Relaxed structures: I41/amd Sn(101) on Pnnm PtGe2(110)

5 cells of Sn(101) on 4 of PtGe2(110), with [010] along [001]; the film is strained by +1.9% and +0.7% in the plane and −1.1% along its normal. The learned potential PET-MAD placed the film on the substrate, for up to three pairs of terminations. DFT then relaxed up to 6 Å on each side of the interface, with the rest of the substrate held and the rest of the film rigid, and the same atoms of each slab alone.

The interface (Ge48Pt24Sn50), relaxed in r2SCAN+rVV10:
122
Lattice="-5.8771 0 0 -2.9385 -16.947 0 0 0 38.4" pbc="T T F"
Ge -5.875 -11.616 6.897
Ge -2.937 -11.616 6.897
Ge -5.875 -3.143 6.897
Ge -2.937 -3.143 6.897
Ge -7.345 -15.755 7.638
Ge -4.407 -15.755 7.638
Ge -4.407 -7.282 7.638
Ge -1.468 -7.282 7.638
Pt -7.345 -13.391 8.318
Pt -4.406 -13.391 8.318
Pt -5.878 -9.217 8.318
Pt -2.939 -9.217 8.318
Pt -4.406 -4.918 8.318
Pt -1.468 -4.918 8.318
Pt -5.878 -0.744 8.318
Pt -2.939 -0.744 8.318
Ge -7.347 -11.037 9.269
Ge -4.409 -11.037 9.269
Ge -4.409 -2.563 9.269
Ge -1.47 -2.563 9.269
Ge -5.877 -14.088 10.24
Ge -2.938 -14.088 10.24
Ge -5.877 -5.615 10.24
Ge -2.938 -5.615 10.24
Ge -5.876 -16.547 10.565
Ge -2.937 -16.547 10.565
Ge -5.876 -8.073 10.565
Ge -2.937 -8.073 10.565
Ge -7.346 -11.151 11.736
Ge -4.408 -11.151 11.736
Ge -4.408 -2.677 11.736
Ge -1.469 -2.677 11.736
Pt -5.877 -13.033 12.522
Pt -2.938 -13.033 12.522
Pt -7.346 -8.796 12.522
Pt -4.408 -8.796 12.522
Pt -5.877 -4.56 12.522
Pt -2.939 -4.56 12.522
Pt -4.408 -0.323 12.522
Pt -1.469 -0.323 12.522
Ge -7.352 -14.922 13.333
Ge -4.401 -14.922 13.333
Ge -4.408 -6.448 13.413
Ge -1.469 -6.448 13.415
Ge -5.876 -9.495 14.482
Ge -2.938 -9.502 14.45
Ge -5.879 -1.052 14.48
Ge -2.939 -1.012 14.467
Ge -5.878 -11.993 14.812
Ge -2.939 -11.973 14.811
Ge -5.883 -3.515 14.783
Ge -2.939 -3.496 14.781
Ge -7.478 -15.027 15.779
Ge -4.277 -15.024 15.781
Ge -4.401 -6.534 15.895
Ge -1.475 -6.535 15.898
Pt -5.878 -16.715 16.625
Pt -4.397 -12.703 16.75
Pt -2.939 -8.434 16.665
Pt -4.403 -4.171 16.722
Pt -1.481 -4.173 16.73
Pt -7.358 -12.705 16.75
Pt -5.876 -8.429 16.762
Pt -5.88 -0.04 16.811
Ge -7.35 -10.338 17.542
Ge -4.402 -10.34 17.546
Ge -4.311 -1.794 17.54
Ge -1.572 -1.793 17.541
Ge -5.876 -14.406 18.035
Ge -2.938 -13.597 18.612
Ge -5.876 -4.623 18.723
Ge -2.947 -4.601 18.751
Sn -5.871 -7.255 19.173
Sn -2.937 -16.208 19.463
Sn -2.93 -9.949 19.935
Sn -2.937 -7.022 19.899
Sn -2.937 -2.214 20.161
Sn -5.874 -12.622 20.341
Sn -5.872 -16.133 20.38
Sn -5.876 -2.726 20.675
Sn -5.872 -9.643 20.924
Sn -2.931 -12.721 21.174
Sn -5.872 -14.388 22.835
Sn -5.867 -0.604 22.842
Sn -2.928 -7.223 22.852
Sn -2.929 -3.987 22.884
Sn -5.868 -7.353 23.025
Sn -2.916 -10.348 23.111
Sn -5.871 -4.385 23.253
Sn -2.929 -1.027 23.347
Sn -2.934 -14.641 23.443
Sn -5.853 -11.317 23.484
Sn -5.874 -15.833 25.521
Sn -2.935 -12.444 25.521
Sn -5.874 -9.055 25.521
Sn -2.935 -5.665 25.521
Sn -5.874 -2.276 25.521
Sn -2.937 -16.242 26.205
Sn -5.875 -12.853 26.205
Sn -2.937 -9.463 26.205
Sn -5.875 -6.074 26.205
Sn -2.937 -2.685 26.205
Sn -2.936 -14.054 28.406
Sn -5.875 -10.665 28.406
Sn -2.936 -7.276 28.406
Sn -5.875 -3.886 28.406
Sn -2.936 -0.497 28.406
Sn -5.875 -14.419 28.909
Sn -2.937 -11.029 28.909
Sn -5.875 -7.64 28.909
Sn -2.937 -4.25 28.909
Sn -5.875 -0.861 28.909
Sn -2.929 -15.627 31.064
Sn -5.867 -12.237 31.064
Sn -2.929 -8.848 31.064
Sn -5.867 -5.458 31.064
Sn -2.929 -2.069 31.064
Sn -5.87 -16.087 31.475
Sn -2.931 -12.698 31.475
Sn -5.87 -9.309 31.475
Sn -2.931 -5.919 31.475
Sn -5.87 -2.53 31.475

The strained slab of I41/amd Sn(101) alone (Sn50), relaxed in r2SCAN+rVV10:
50
Lattice="-5.8771 0 0 -2.9385 -16.947 0 0 0 25.6" pbc="T T F"
Sn -2.944 -15.968 7.28
Sn -5.885 -12.578 7.28
Sn -2.945 -9.189 7.28
Sn -5.884 -5.799 7.28
Sn -2.944 -2.41 7.28
Sn -5.882 -16.425 7.572
Sn -2.945 -13.036 7.572
Sn -5.883 -9.647 7.572
Sn -2.944 -6.257 7.572
Sn -5.881 -2.868 7.572
Sn -5.876 -14.354 9.758
Sn -2.937 -10.965 9.758
Sn -5.877 -7.575 9.758
Sn -2.936 -4.186 9.758
Sn -5.874 -0.797 9.758
Sn -2.938 -14.657 10.261
Sn -5.877 -11.267 10.261
Sn -2.939 -7.878 10.261
Sn -5.875 -4.489 10.261
Sn -2.937 -1.099 10.261
Sn -5.868 -15.866 12.458
Sn -2.929 -12.476 12.458
Sn -5.868 -9.087 12.458
Sn -2.929 -5.697 12.458
Sn -5.868 -2.308 12.458
Sn -2.931 -16.274 13.141
Sn -5.87 -12.885 13.141
Sn -2.931 -9.495 13.141
Sn -5.87 -6.106 13.141
Sn -2.931 -2.717 13.141
Sn -2.93 -14.086 15.342
Sn -5.869 -10.697 15.342
Sn -2.93 -7.308 15.342
Sn -5.869 -3.918 15.342
Sn -2.93 -0.529 15.342
Sn -5.87 -14.451 15.845
Sn -2.931 -11.061 15.845
Sn -5.87 -7.672 15.845
Sn -2.931 -4.282 15.845
Sn -5.87 -0.893 15.845
Sn -2.923 -15.659 18.001
Sn -5.862 -12.269 18.001
Sn -2.923 -8.88 18.001
Sn -5.862 -5.49 18.001
Sn -2.923 -2.101 18.001
Sn -5.864 -16.12 18.412
Sn -2.926 -12.73 18.412
Sn -5.864 -9.341 18.412
Sn -2.926 -5.951 18.412
Sn -5.864 -2.562 18.412
